Relaxed point defects in Mg2ZnS3 (Cc)

Each is one defect in a periodic cell, named by the atoms that it adds and removes. Nearby atoms may have rearranged, and its site needn't be the most stable one. Unless it was free, the lattice is the bulk crystal's, which may come from another functional.

One S vacancy (Mg16S23Zn8, charge +2), relaxed in r2SCAN+rVV10:
47
Lattice="5.6544 -5.9008 -6.4014 5.6544 5.9008 -6.4014 7.9467 -5.9008 6.4185" pbc="T T T"
Mg 13.629 -2.922 -9.563
Mg 10.151 -0.964 -9.642
S 9.09 -3.043 -8.875
S 8.979 0.979 -8.802
S 12.425 -0.968 -8.705
Mg 9.311 -2.553 -6.585
Mg 12.509 -4.913 -6.413
Mg 15.807 -2.936 -6.37
Mg 8.979 0.997 -6.372
Zn 12.453 -0.957 -6.322
S 11.404 -2.91 -5.578
S 7.831 -1.008 -5.592
S 11.288 0.928 -5.576
S 7.94 3.07 -5.599
S 14.776 -4.978 -5.524
Zn 11.31 0.954 -3.251
Mg 14.727 -8.788 -3.207
Mg 11.314 -6.914 -3.158
Zn 14.726 -4.947 -3.185
Mg 4.502 -2.975 -3.236
Mg 11.328 -2.906 -3.151
Mg 7.96 -0.986 -3.162
Zn 4.605 0.96 -3.21
Zn 7.901 -4.941 -2.53
S 10.255 -8.941 -2.395
S 10.141 -4.913 -2.404
S 6.788 -2.991 -2.384
S 13.632 -3.031 -2.43
S 3.431 -0.917 -2.4
S 6.774 0.997 -2.425
S 13.608 -6.816 -2.346
S 10.239 -0.909 -2.33
Mg 13.004 -10.804 -0.253
Zn 3.69 -1.42 -0.234
Zn 13.592 -6.839 -0.023
Mg 13.609 -2.996 -0.029
Zn 10.171 -0.974 0.016
Mg 10.252 -4.896 0.054
Mg 6.81 -2.966 0.072
S 12.491 -8.747 0.775
S 9.007 -6.851 0.771
S 9.11 -2.882 0.774
S 5.624 -0.958 0.799
S 12.413 -1.034 0.769
S 12.53 -4.975 0.876
Mg 9.061 -6.922 3.194
S 7.898 -4.908 3.875

One S vacancy (Mg16S23Zn8, charge -2), relaxed in r2SCAN+rVV10:
47
Lattice="5.6544 -5.9008 -6.4014 5.6544 5.9008 -6.4014 7.9467 -5.9008 6.4185" pbc="T T T"
Mg 13.579 -2.849 -9.628
Mg 10.206 -1.11 -9.513
S 12.528 -0.791 -8.873
S 9.008 0.923 -8.848
S 9.049 -3.117 -8.633
Zn 12.495 -0.925 -6.541
Mg 6.062 -5.187 -6.368
Mg 12.4 -4.9 -6.383
Zn 5.661 -1.019 -6.359
Mg 9.064 0.959 -6.406
Mg 5.682 2.88 -6.389
Mg 8.935 -3.258 -6.062
S 11.369 -2.815 -5.656
S 7.877 -1.002 -5.627
S 7.963 2.948 -5.642
S 14.734 -4.977 -5.536
S 11.365 0.924 -5.544
Zn 8.171 -4.379 -3.756
Mg 11.274 -6.818 -3.209
Zn 14.734 -4.955 -3.169
Mg 4.611 -3.017 -3.246
Mg 11.322 -2.915 -3.22
Mg 7.894 -0.985 -3.191
Zn 4.519 0.916 -3.157
Zn 11.337 0.961 -3.189
Mg 14.735 -8.846 -3.108
S 3.462 -1.034 -2.509
S 10.242 -8.908 -2.416
S 13.634 -3.021 -2.416
S 6.758 1.041 -2.423
S 13.591 -6.826 -2.326
S 10.183 -4.857 -2.34
S 6.804 -2.931 -2.276
S 10.211 -0.913 -2.315
Zn 2.723 -0.643 -0.117
Mg 10.319 -8.925 0.016
Mg 10.163 -4.888 0.052
Mg 6.668 -2.827 0.115
Zn 10.213 -0.973 0.051
S 12.673 -8.984 0.728
S 9.048 -6.944 0.744
S 12.409 -1.061 0.846
S 5.394 -0.853 0.786
S 12.475 -5.012 0.887
S 9.044 -2.851 0.858
Mg 9.105 -6.901 3.192
S 7.883 -4.947 3.98

One interstitial S atom (Mg16S25Zn8, charge -2), loosely relaxed in r2SCAN+rVV10:
49
Lattice="5.6544 -5.9008 -6.4014 5.6544 5.9008 -6.4014 7.9467 -5.9008 6.4185" pbc="T T T"
Mg 10.391 -0.708 -9.279
S 12.866 -1.226 -9.123
S 8.718 1.153 -8.961
S 9.15 -2.872 -8.858
S 11.199 0.475 -7.167
Zn 12.664 -1.19 -6.749
Mg 12.434 -4.848 -6.543
Mg 9.074 -2.851 -6.442
Mg 9.048 1.136 -6.438
Mg 5.636 -4.86 -6.218
S 7.815 3.159 -5.864
Mg 15.825 -2.961 -5.763
S 11.376 -2.854 -5.668
S 7.859 -0.883 -5.67
S 7.982 -4.858 -5.572
S 14.588 -5.038 -5.453
Mg 8.449 2.747 -3.481
Mg 11.206 -7.275 -3.329
Mg 14.76 -8.799 -3.16
Zn 8.02 -4.999 -3.204
Mg 11.255 -2.923 -3.232
Mg 7.98 -0.947 -3.234
Zn 4.573 1.083 -3.235
Zn 14.472 -4.958 -3.126
Mg 4.596 -2.904 -3.01
S 6.823 1.062 -2.57
Zn 11.254 1.14 -2.583
S 10.244 -5.014 -2.483
S 6.979 -2.984 -2.466
S 13.494 -2.948 -2.379
S 3.434 -0.806 -2.403
S 13.484 -6.898 -2.313
S 10.219 -0.933 -2.203
S 10.164 -8.805 -1.68
Zn 13.563 -6.82 0.04
Mg 10.138 -4.954 -0.049
Mg 6.574 -3.214 0.001
Zn 3.4 -0.853 -0.041
Mg 13.442 -2.844 0.055
Zn 10.113 -1.006 0.164
S 5.626 -0.898 0.596
S 12.423 -4.919 0.837
S 8.968 -2.969 0.807
S 12.567 -8.705 0.994
S 8.911 -6.792 0.976
S 12.327 -0.894 0.978
S 5.019 -3.787 1.854
Mg 9.007 -6.814 3.385
S 7.908 -4.828 4.191

One interstitial S atom (Mg16S25Zn8, charge -1, atomic moments summing to 0.7 μB), relaxed in r2SCAN+rVV10:
49
Lattice="5.6544 -5.9008 -6.4014 5.6544 5.9008 -6.4014 7.9467 -5.9008 6.4185" pbc="T T T"
Mg 10.323 -0.829 -9.405
S 12.759 -1.167 -9.059
S 8.842 1.107 -8.978
S 9.129 -2.916 -8.827
S 11.32 0.539 -6.933
Zn 12.655 -1.262 -6.681
Mg 12.411 -4.909 -6.492
Mg 8.964 1.065 -6.516
Mg 9.053 -2.899 -6.412
Mg 5.639 -4.88 -6.243
Mg 15.84 -2.939 -6.012
S 7.807 3.128 -5.86
S 7.845 -0.925 -5.665
S 11.357 -2.896 -5.642
S 14.629 -4.989 -5.51
S 7.961 -4.893 -5.533
S 10.587 1.72 -4.668
Mg 8.348 2.771 -3.502
Mg 11.291 -6.904 -3.189
Zn 7.947 -4.941 -3.168
Zn 14.585 -4.902 -3.181
Mg 11.285 -2.866 -3.209
Mg 7.987 -0.933 -3.231
Zn 4.578 1.065 -3.22
Mg 14.743 -8.781 -3.121
Mg 4.586 -2.856 -3.084
Zn 11.314 1.062 -2.637
S 6.816 1.061 -2.523
S 10.164 -4.871 -2.404
S 13.542 -2.956 -2.4
S 6.923 -2.94 -2.429
S 3.447 -0.806 -2.363
S 13.572 -6.806 -2.303
S 10.21 -0.93 -2.169
S 10.251 -8.733 -1.964
Zn 13.564 -6.82 0.046
Mg 10.123 -4.898 0.023
Mg 13.437 -2.877 0.027
Zn 3.376 -0.878 -0.009
Mg 6.596 -3.127 0.069
Zn 10.108 -1.006 0.174
S 5.583 -0.941 0.747
S 12.535 -8.721 0.918
S 8.954 -6.829 0.924
S 12.425 -4.934 0.856
S 8.95 -2.928 0.86
S 12.328 -0.921 0.927
Mg 9.052 -6.836 3.342
S 7.932 -4.854 4.161

One interstitial Zn atom (Mg16S24Zn9, charge +1, atomic moments summing to 0.6 μB), relaxed in r2SCAN+rVV10:
49
Lattice="5.6544 -5.9008 -6.4014 5.6544 5.9008 -6.4014 7.9467 -5.9008 6.4185" pbc="T T T"
Zn 12.388 -0.998 -11.154
Mg 10.113 -1.019 -9.595
Mg 13.61 -3.023 -9.501
S 9.061 -3.05 -8.832
S 8.979 0.97 -8.838
S 12.487 -0.941 -8.649
Mg 12.443 -4.922 -6.377
Mg 15.848 -3.007 -6.36
Mg 9.079 -2.935 -6.421
Mg 9.079 0.907 -6.423
Zn 12.495 -0.968 -6.232
S 11.347 -2.896 -5.606
S 7.842 -1.012 -5.632
S 7.995 2.998 -5.625
S 7.955 -4.986 -5.545
S 14.715 -4.989 -5.52
S 11.328 0.909 -5.516
Mg 14.71 -8.831 -3.201
Mg 11.325 -6.921 -3.17
Zn 14.704 -4.968 -3.175
Mg 4.513 -2.951 -3.198
Mg 11.318 -2.935 -3.183
Mg 7.899 -1.016 -3.209
Zn 4.524 0.947 -3.192
Zn 11.312 0.937 -3.173
Zn 7.975 -4.893 -3.067
S 10.24 -8.946 -2.385
S 10.166 -4.933 -2.396
S 6.802 -3.034 -2.407
S 13.619 -3.04 -2.419
S 3.419 -0.94 -2.354
S 10.181 -0.939 -2.38
S 6.715 0.945 -2.405
S 13.609 -6.842 -2.327
Mg 13.526 -10.748 -0.062
Zn 3.528 -0.965 -0.062
Zn 10.061 -0.967 -0.058
Zn 13.585 -6.869 0.011
Mg 10.19 -4.93 0.036
Mg 13.552 -3.062 -0.023
Mg 6.798 -3.015 0.022
S 12.335 -0.996 0.709
S 12.491 -8.772 0.804
S 9.054 -6.916 0.823
S 9.085 -2.903 0.781
S 5.644 -1.016 0.803
S 12.477 -5.01 0.888
Mg 9.071 -6.914 3.237
S 7.881 -4.927 3.949

S in place of one Mg atom (Mg15S25Zn8, charge +2), loosely relaxed in r2SCAN+rVV10:
48
Lattice="5.6544 -5.9008 -6.4014 5.6544 5.9008 -6.4014 7.9467 -5.9008 6.4185" pbc="T T T"
Mg 13.611 -2.946 -9.568
Mg 10.202 -0.951 -9.488
S 9.107 -3.026 -8.88
S 8.972 0.992 -8.806
S 12.476 -0.965 -8.701
Mg 9.031 -2.971 -6.462
Mg 12.438 -4.899 -6.406
Mg 15.841 -3.016 -6.408
Zn 5.728 -0.915 -6.441
Mg 9.09 0.962 -6.373
Mg 5.721 2.841 -6.448
S 5.734 -4.948 -6.331
Zn 12.452 -1 -6.34
S 11.298 -2.903 -5.624
S 7.885 -1.02 -5.629
S 7.96 2.989 -5.599
S 7.762 -5.062 -5.517
S 14.727 -4.969 -5.502
S 11.392 0.928 -5.539
Mg 14.757 -8.801 -3.204
Mg 11.304 -6.899 -3.194
Zn 14.709 -4.967 -3.152
Mg 11.309 -2.935 -3.205
Mg 7.939 -0.989 -3.2
Zn 4.576 0.949 -3.199
Zn 11.29 0.959 -3.211
Mg 4.535 -2.944 -3.102
Zn 7.88 -4.946 -2.941
S 10.253 -8.934 -2.41
S 10.116 -4.916 -2.448
S 6.831 -2.995 -2.38
S 13.601 -3.042 -2.422
S 3.414 -0.913 -2.37
S 10.235 -0.922 -2.35
S 6.76 0.977 -2.428
S 13.597 -6.849 -2.339
Zn 3.446 -1.13 -0.078
Zn 10.101 -0.873 -0.061
Mg 10.198 -4.928 -0.008
Mg 6.845 -2.944 0.054
S 12.542 -8.811 0.84
S 9.038 -6.921 0.766
S 9.195 -2.837 0.774
S 5.58 -0.968 0.775
S 12.553 -0.808 0.763
S 12.49 -5.007 0.864
Mg 9.089 -6.967 3.178
S 7.898 -4.949 3.884

S in place of one Mg atom (Mg15S25Zn8, charge +4), loosely relaxed in r2SCAN+rVV10:
48
Lattice="5.6544 -5.9008 -6.4014 5.6544 5.9008 -6.4014 7.9467 -5.9008 6.4185" pbc="T T T"
Mg 13.606 -2.905 -9.57
Mg 10.238 -0.921 -9.495
S 9.164 -3.03 -8.953
S 8.966 0.977 -8.803
S 12.476 -0.956 -8.644
Mg 9.08 -2.906 -6.55
Zn 5.876 -0.731 -6.555
Mg 5.76 2.792 -6.455
S 5.679 -4.934 -6.414
Mg 12.415 -4.876 -6.429
Mg 15.742 -3.012 -6.402
Mg 9.148 0.963 -6.357
Zn 12.465 -1.018 -6.276
S 7.559 -5.016 -5.722
S 11.285 -2.9 -5.616
S 7.92 -1.02 -5.639
S 7.98 2.984 -5.601
S 14.694 -4.963 -5.49
S 11.446 0.931 -5.443
Mg 14.826 -8.704 -3.18
Mg 11.277 -6.869 -3.225
Zn 14.71 -4.942 -3.158
Mg 11.298 -2.95 -3.212
Mg 7.921 -0.997 -3.211
Zn 4.65 0.937 -3.22
Zn 11.014 0.967 -3.201
Mg 4.574 -3.034 -3.142
Zn 7.879 -4.927 -2.699
S 3.479 -0.958 -2.468
S 10.242 -8.88 -2.377
S 13.578 -6.829 -2.381
S 10.111 -4.912 -2.432
S 13.578 -3.05 -2.404
S 6.803 0.993 -2.442
S 6.818 -2.98 -2.349
S 10.208 -0.96 -2.327
Zn 3.549 -1.313 -0.219
Zn 9.89 -0.9 -0.083
Mg 10.214 -4.939 -0.002
Mg 6.823 -2.92 0.094
S 12.702 -9.077 0.642
S 12.578 -0.692 0.656
S 9.168 -2.882 0.816
S 5.561 -0.937 0.759
S 9.044 -6.891 0.863
S 12.505 -5.041 0.854
Mg 9.125 -7.03 3.262
S 7.881 -4.927 4.336

S in place of one Mg atom (Mg15S25Zn8, charge -2), loosely relaxed in r2SCAN+rVV10:
48
Lattice="5.6544 -5.9008 -6.4014 5.6544 5.9008 -6.4014 7.9467 -5.9008 6.4185" pbc="T T T"
S 11.237 -0.459 -11.989
Mg 10.31 -0.963 -9.74
Mg 13.629 -2.891 -9.64
S 9.041 0.981 -8.924
S 9.138 -2.982 -8.799
S 12.556 -0.924 -8.666
Mg 9.09 0.904 -6.498
Mg 12.39 -4.828 -6.41
Mg 9.038 -3.016 -6.377
Mg 5.772 3.083 -6.359
Zn 12.562 -0.947 -6.338
S 7.861 -1.001 -5.683
S 8.115 2.933 -5.658
S 14.658 -4.826 -5.563
S 11.355 -2.815 -5.569
S 11.332 0.889 -5.572
S 8.092 -5.009 -5.471
Mg 4.545 -2.919 -3.352
Mg 7.873 -0.967 -3.274
Mg 14.741 -8.813 -3.179
Mg 11.372 -6.836 -3.199
Zn 8.014 -4.951 -3.186
Zn 14.748 -4.882 -3.191
Zn 4.526 0.987 -3.2
Zn 11.438 1.041 -3.204
Mg 11.363 -2.843 -3.129
S 6.831 -3.017 -2.47
S 10.256 -8.859 -2.443
S 13.654 -6.76 -2.362
S 10.227 -4.853 -2.356
S 13.677 -2.947 -2.391
S 10.148 -0.831 -2.439
S 6.761 1.034 -2.437
S 3.473 -0.928 -2.342
Mg 6.697 -3.012 -0.056
Zn 9.813 -0.843 -0.149
Mg 10.301 -8.803 -0.003
Zn 13.549 -6.89 0.025
Zn 3.447 -0.945 0.034
Mg 10.278 -4.803 0.078
S 12.547 -8.795 0.703
S 9.107 -6.83 0.824
S 8.93 -2.88 0.762
S 11.694 -1.584 0.839
S 5.68 -0.966 0.766
S 12.601 -4.928 0.873
Mg 9.087 -6.761 3.28
S 7.899 -4.836 3.989

S in place of one Mg atom (Mg15S25Zn8, charge +3, atomic moments summing to 0.7 μB), relaxed in r2SCAN+rVV10:
48
Lattice="5.6544 -5.9008 -6.4014 5.6544 5.9008 -6.4014 7.9467 -5.9008 6.4185" pbc="T T T"
Mg 13.624 -2.944 -9.588
Mg 10.24 -0.928 -9.577
S 9.149 -3.003 -8.93
S 9.006 0.979 -8.828
S 12.474 -0.982 -8.683
S 5.748 -5.052 -6.478
Mg 9.038 -2.927 -6.523
Mg 5.802 2.778 -6.497
Mg 12.434 -4.89 -6.415
Mg 15.757 -2.949 -6.386
Zn 5.722 -0.872 -6.438
Mg 9.133 0.935 -6.384
Zn 12.421 -1.01 -6.312
S 7.665 -5.12 -5.77
S 11.273 -2.91 -5.627
S 7.884 -1.019 -5.644
S 8.013 2.966 -5.617
S 14.728 -4.962 -5.514
S 11.424 0.933 -5.457
Mg 14.794 -8.748 -3.152
Mg 11.312 -6.892 -3.2
Zn 14.747 -4.987 -3.172
Mg 11.316 -2.958 -3.217
Mg 7.924 -1.007 -3.221
Zn 11.12 0.941 -3.177
Zn 4.625 0.967 -3.211
Mg 4.554 -2.955 -3.128
Zn 7.896 -4.95 -2.695
S 13.613 -3.079 -2.453
S 10.256 -8.914 -2.385
S 10.132 -4.922 -2.418
S 6.829 -2.999 -2.351
S 3.465 -0.905 -2.408
S 6.793 0.979 -2.432
S 13.599 -6.834 -2.336
S 10.214 -0.973 -2.336
Zn 3.469 -1.169 -0.136
Zn 9.984 -0.904 -0.069
Mg 10.212 -4.907 0.019
Mg 6.81 -2.913 0.089
S 12.629 -0.85 0.598
S 8.985 -6.847 0.825
S 9.15 -2.86 0.829
S 5.56 -0.935 0.78
S 12.399 -8.542 0.857
S 12.495 -4.96 0.868
Mg 9.158 -7.053 3.207
S 7.935 -5.034 4.228

S in place of one Mg atom (Mg15S25Zn8, charge +1, atomic moments summing to 0.7 μB), loosely relaxed in r2SCAN+rVV10:
48
Lattice="5.6544 -5.9008 -6.4014 5.6544 5.9008 -6.4014 7.9467 -5.9008 6.4185" pbc="T T T"
Mg 10.18 -0.983 -9.474
S 9.072 -3.039 -8.835
S 8.99 1.007 -8.845
S 12.463 -0.982 -8.694
Mg 5.743 2.847 -6.481
Mg 12.447 -4.906 -6.405
Mg 8.988 -3.019 -6.42
Mg 15.825 -2.958 -6.437
Mg 9.07 0.929 -6.416
Zn 12.422 -0.995 -6.338
S 5.85 -5.109 -6.037
S 11.278 -2.921 -5.617
S 7.854 -1.035 -5.641
S 11.352 0.928 -5.576
S 7.978 2.954 -5.62
S 14.745 -4.952 -5.54
S 7.91 -5.194 -5.419
Mg 14.718 -8.791 -3.193
Mg 11.322 -6.902 -3.19
Zn 14.728 -4.936 -3.188
Mg 4.522 -2.904 -3.203
Mg 11.32 -2.928 -3.193
Mg 7.937 -0.999 -3.211
Zn 4.55 0.955 -3.193
Zn 11.338 0.989 -3.229
Mg 7.932 2.945 -3.191
Zn 7.911 -4.979 -2.974
S 13.625 -3.005 -2.455
S 10.219 -8.922 -2.447
S 10.145 -4.916 -2.416
S 6.828 -3.022 -2.419
S 3.403 -0.905 -2.35
S 10.24 -0.903 -2.37
S 6.748 0.966 -2.428
S 13.61 -6.793 -2.348
Zn 3.491 -1.153 -0.066
Zn 10.122 -0.873 -0.079
Zn 13.598 -6.823 -0.007
Mg 10.205 -4.923 0.022
Mg 6.863 -2.979 0.018
S 12.411 -8.637 0.81
S 8.991 -6.893 0.763
S 9.203 -2.82 0.769
S 5.634 -0.999 0.774
S 12.593 -0.932 0.828
S 12.496 -4.941 0.875
Mg 9.056 -6.861 3.188
S 7.871 -4.877 3.851

S in place of one Mg atom (Mg15S25Zn8, charge -1, atomic moments summing to 0.7 μB), loosely relaxed in r2SCAN+rVV10:
48
Lattice="5.6544 -5.9008 -6.4014 5.6544 5.9008 -6.4014 7.9467 -5.9008 6.4185" pbc="T T T"
S 11.319 -0.208 -12.078
Mg 10.256 -0.891 -9.668
Mg 13.615 -2.9 -9.606
S 9.014 1.036 -8.883
S 9.124 -2.955 -8.831
S 12.525 -0.899 -8.727
Mg 5.74 2.974 -6.458
Mg 12.411 -4.856 -6.406
Mg 9.066 -2.941 -6.41
Zn 12.524 -0.932 -6.375
Mg 9.061 0.989 -6.449
S 7.866 -0.958 -5.669
S 14.7 -4.909 -5.558
S 11.374 -2.821 -5.609
S 11.323 0.901 -5.551
S 8.022 3.03 -5.635
S 8.127 -4.94 -5.498
Mg 4.554 -2.884 -3.301
Mg 7.88 -0.974 -3.257
Mg 11.355 -6.866 -3.198
Zn 8.011 -4.924 -3.208
Zn 14.737 -4.932 -3.191
Mg 11.343 -2.883 -3.178
Zn 4.528 1.004 -3.191
Zn 11.411 1.006 -3.179
Mg 14.718 -8.85 -3.122
S 10.246 -8.891 -2.434
S 10.213 -4.878 -2.374
S 6.841 -3.017 -2.441
S 13.659 -2.979 -2.45
S 10.163 -0.883 -2.402
S 6.756 1.024 -2.433
S 13.636 -6.793 -2.345
S 3.455 -0.897 -2.346
Zn 9.814 -0.94 -0.129
Mg 10.296 -8.854 0.002
Zn 13.57 -6.905 0.026
Mg 10.252 -4.884 0.049
Mg 6.747 -3.019 -0.022
Zn 3.456 -0.902 0.016
S 12.551 -8.81 0.741
S 9.072 -6.879 0.791
S 9.009 -2.913 0.807
S 11.913 -1.456 0.829
S 5.68 -0.987 0.77
S 12.557 -4.951 0.871
Mg 9.084 -6.797 3.243
S 7.88 -4.896 4.02

S in place of one Zn atom (Mg16S25Zn7, charge +4), relaxed in r2SCAN+rVV10:
48
Lattice="5.6544 -5.9008 -6.4014 5.6544 5.9008 -6.4014 7.9467 -5.9008 6.4185" pbc="T T T"
Mg 13.585 -2.905 -9.58
Mg 10.277 -0.994 -9.64
S 9.113 -3.008 -8.882
S 9.069 1.009 -8.917
S 12.507 -0.916 -8.73
Mg 5.755 -5.076 -6.479
Mg 9.078 -3.123 -6.473
Mg 15.687 -2.951 -6.473
Mg 9.093 1.135 -6.505
Mg 5.752 2.999 -6.477
Zn 12.43 -0.956 -6.407
Mg 12.446 -4.876 -6.33
S 7.617 -0.995 -5.73
S 11.296 -2.84 -5.645
S 7.959 3.02 -5.6
S 7.943 -4.995 -5.515
S 14.776 -5.003 -5.533
S 11.278 0.876 -5.543
Zn 14.923 -4.602 -3.305
Mg 11.125 -6.899 -3.239
Zn 7.944 -4.963 -3.171
Mg 11.286 -2.897 -3.236
Zn 11.281 0.94 -3.218
Mg 4.596 -2.836 -3.044
Mg 7.897 -1.003 -2.993
Zn 4.556 0.911 -2.744
S 10.235 -8.948 -2.427
S 10.159 -4.883 -2.442
S 6.857 -3.052 -2.396
S 13.583 -3.022 -2.434
S 10.202 -0.918 -2.356
S 6.767 1.008 -2.383
S 3.345 -0.934 -2.292
S 13.638 -6.831 -2.035
Mg 9.997 -4.94 -0.081
S 13.592 -6.866 -0.008
Mg 6.797 -3.031 0.047
Zn 10.21 -0.987 -0.03
Zn 3.434 -0.97 0.082
S 12.638 -8.584 0.706
S 8.985 -6.902 0.811
S 12.63 -5.258 0.774
S 9.118 -2.873 0.809
S 5.662 -1.004 0.778
S 12.399 -1.032 0.761
Mg 9.005 -6.867 3.218
Mg 9.141 -3.096 3.185
S 7.824 -4.902 3.98

S in place of one Zn atom (Mg16S25Zn7, charge +3, atomic moments summing to 0.7 μB), loosely relaxed in r2SCAN+rVV10:
48
Lattice="5.6544 -5.9008 -6.4014 5.6544 5.9008 -6.4014 7.9467 -5.9008 6.4185" pbc="T T T"
Mg 13.579 -2.898 -9.584
Mg 10.25 -0.994 -9.627
S 9.112 -3.024 -8.875
S 9.045 0.993 -8.874
S 12.495 -0.906 -8.734
Mg 9.133 1.125 -6.459
Mg 5.755 3.011 -6.473
Mg 5.689 -5.005 -6.436
Mg 12.44 -4.9 -6.352
Mg 9.082 -3.054 -6.446
Mg 15.697 -2.992 -6.435
Zn 12.437 -0.953 -6.404
S 7.88 -0.929 -5.679
S 11.33 -2.857 -5.642
S 7.968 3.034 -5.606
S 7.931 -4.967 -5.538
S 14.74 -5.03 -5.501
S 11.339 0.907 -5.531
Mg 11.158 -6.9 -3.217
Zn 7.925 -4.949 -3.194
Zn 14.868 -4.705 -3.238
Mg 11.3 -2.891 -3.228
Zn 11.292 0.946 -3.198
Mg 4.571 -2.877 -3.105
Mg 7.918 -1.001 -3.105
Zn 4.556 0.901 -2.795
S 10.146 -4.881 -2.452
S 10.219 -8.944 -2.412
S 6.848 -3.031 -2.414
S 13.599 -3.012 -2.431
S 6.771 0.997 -2.405
S 3.364 -0.948 -2.303
S 10.2 -0.916 -2.339
S 13.614 -6.777 -2.146
Mg 10.021 -4.95 -0.081
S 13.584 -6.868 -0.048
Mg 6.811 -3.001 0.025
Zn 10.197 -0.989 -0.008
Zn 3.414 -0.941 0.069
S 12.629 -5.256 0.707
S 12.436 -8.771 0.772
S 8.992 -6.907 0.802
S 9.125 -2.891 0.817
S 5.64 -1.003 0.79
S 12.4 -1.035 0.77
Mg 9.025 -6.857 3.216
Mg 9.117 -3.041 3.214
S 7.84 -4.897 3.996

Mg in place of one S atom (Mg17S23Zn8, charge +2), loosely relaxed in r2SCAN+rVV10:
48
Lattice="5.6544 -5.9008 -6.4014 5.6544 5.9008 -6.4014 7.9467 -5.9008 6.4185" pbc="T T T"
Mg 13.657 -2.98 -9.54
Mg 10.088 -1.008 -9.484
S 12.505 -0.882 -8.848
S 8.992 1.026 -8.815
S 9.074 -3.071 -8.742
Mg 12.509 -4.876 -6.409
Zn 5.708 -0.891 -6.406
Mg 9.009 0.934 -6.404
Mg 8.913 -3.245 -6.29
Zn 12.371 -0.957 -6.318
S 11.281 -2.906 -5.673
S 7.895 -1.081 -5.631
S 11.304 0.973 -5.607
S 7.954 3.127 -5.623
S 14.795 -4.936 -5.543
Mg 7.113 -6.356 -4.974
Zn 11.329 0.985 -3.27
Mg 14.779 -8.747 -3.217
Mg 11.367 -6.88 -3.178
Zn 14.742 -4.92 -3.198
Mg 4.551 -2.938 -3.225
Mg 11.373 -2.876 -3.247
Mg 7.988 -0.957 -3.21
Zn 4.58 1.014 -3.214
Zn 8.034 -4.78 -2.871
S 13.658 -2.982 -2.47
S 10.282 -8.908 -2.426
S 10.231 -4.869 -2.41
S 6.834 -2.941 -2.386
S 3.445 -0.895 -2.444
S 10.284 -0.886 -2.353
S 6.775 0.993 -2.435
S 13.646 -6.782 -2.333
Mg 13.268 -10.601 -0.264
Zn 3.654 -1.066 -0.207
Mg 13.572 -2.99 -0.077
Mg 10.166 -8.806 -0.002
Mg 10.238 -4.884 0.035
Zn 10.207 -0.883 -0.034
Mg 6.881 -2.951 0.051
S 8.953 -6.842 0.709
S 12.461 -8.653 0.786
S 9.203 -2.807 0.763
S 5.679 -0.958 0.784
S 12.586 -0.895 0.832
S 12.526 -4.934 0.87
Mg 9.087 -6.872 3.142
S 7.908 -4.86 3.813

Mg in place of one S atom (Mg17S23Zn8, charge +4), relaxed in r2SCAN+rVV10:
48
Lattice="5.6544 -5.9008 -6.4014 5.6544 5.9008 -6.4014 7.9467 -5.9008 6.4185" pbc="T T T"
Mg 13.531 -2.846 -9.577
Mg 10.09 -1.393 -9.506
S 9.143 0.832 -8.86
S 9.014 -3.25 -8.653
S 12.423 -0.718 -8.749
Mg 9.071 1.001 -6.412
Mg 5.744 2.949 -6.4
Mg 12.55 -4.826 -6.324
Zn 12.573 -0.898 -6.301
Mg 9.125 -2.964 -6.249
Zn 5.691 -0.913 -6.215
S 11.445 -2.792 -5.609
S 7.91 -0.986 -5.552
S 11.357 0.95 -5.595
S 8.005 3.022 -5.586
S 7.817 -4.916 -5.442
S 14.86 -4.876 -5.439
Mg 5.549 -4.845 -3.93
Zn 8.448 -5.399 -3.313
Mg 8.231 -0.523 -3.253
Zn 11.227 1.021 -3.257
Mg 14.81 -8.709 -3.195
Mg 11.537 -2.818 -3.208
Zn 4.582 0.87 -3.177
Mg 11.417 -6.812 -3.139
Zn 14.694 -5.084 -3.113
S 10.2 -8.827 -2.499
S 10.319 -4.782 -2.352
S 13.889 -2.957 -2.437
S 3.362 -0.888 -2.292
S 6.753 1.074 -2.344
S 13.641 -6.847 -2.175
S 10.361 -0.887 -2.247
Mg 13.582 -10.755 -0.301
Mg 10.286 -8.859 -0.128
Zn 3.387 -0.984 0.024
Mg 10.25 -4.855 0.094
Zn 10.301 -0.833 0.103
Mg 6.813 -2.867 0.535
S 9.146 -6.9 0.795
S 9.181 -2.764 0.776
S 5.592 -0.846 0.818
S 12.537 -4.919 0.924
S 12.56 -0.879 0.895
S 12.569 -8.866 1.005
Mg 10.967 -8.825 2.94
Mg 9.022 -6.623 3.212
S 7.788 -4.706 3.793

Mg in place of one S atom (Mg17S23Zn8, charge -2), relaxed in r2SCAN+rVV10:
48
Lattice="5.6544 -5.9008 -6.4014 5.6544 5.9008 -6.4014 7.9467 -5.9008 6.4185" pbc="T T T"
Mg 10.308 -0.946 -9.671
S 9.136 -2.923 -8.903
S 9.02 0.987 -8.835
S 12.539 -1.168 -8.732
Zn 12.517 -1.011 -6.42
Zn 5.664 -0.941 -6.357
Mg 9.104 1.02 -6.383
Mg 5.683 2.967 -6.373
Mg 12.252 -4.99 -6.258
Mg 9.009 -3.078 -6.34
Mg 15.949 -3.058 -6.324
Mg 6.136 -5.034 -6.186
S 7.881 -0.915 -5.654
S 11.37 -2.838 -5.572
S 14.651 -4.992 -5.523
S 11.387 0.876 -5.493
S 7.871 2.816 -5.366
Mg 8.112 -6.623 -4.595
Zn 7.768 -4.102 -4.067
Mg 4.579 -2.957 -3.252
Zn 4.476 1.004 -3.289
Zn 14.736 -4.961 -3.165
Mg 11.261 -2.989 -3.157
Mg 7.896 -1.108 -3.225
Mg 14.764 -8.842 -3.149
Mg 11.292 -6.869 -3.064
Zn 11.398 0.911 -3.123
Mg 7.875 2.617 -2.949
S 3.387 -0.962 -2.657
S 10.011 -4.925 -2.447
S 13.61 -3.043 -2.402
S 10.246 -8.995 -2.348
S 13.615 -6.839 -2.314
S 10.184 -0.939 -2.322
S 6.608 0.744 -2.287
S 6.725 -2.957 -2.217
Zn 2.963 0.177 -0.621
Mg 10.101 -4.887 -0.047
Zn 10.158 -0.97 0.04
Mg 6.639 -2.871 0.172
S 12.65 -8.881 0.735
S 12.376 -0.954 0.725
S 9.062 -6.943 0.753
S 12.43 -4.94 0.779
S 9.011 -2.864 0.822
S 5.295 -0.974 0.946
Mg 9.009 -6.904 3.174
S 7.943 -4.921 4.069
